Relaxed crystal structures

LaAuTe (P63/mmc), relaxed in PBE:
{"group": "P6_3/mmc", "cell": {"a": 5.164, "c": 7.368}, "sites": [["Te", "2a", 0, 0, 0], ["La", "2c", "1/3", "2/3", 0.25], ["Au", "2d", "1/3", "2/3", 0.75]]}

GdNiAs (P63/mmc), relaxed in PBE:
{"group": "P6_3/mmc", "cell": {"a": 4.083, "c": 7.817}, "sites": [["Gd", "2a", 0, 0, 0], ["Ni", "2c", "1/3", "2/3", 0.25], ["As", "2d", "1/3", "2/3", 0.75]]}
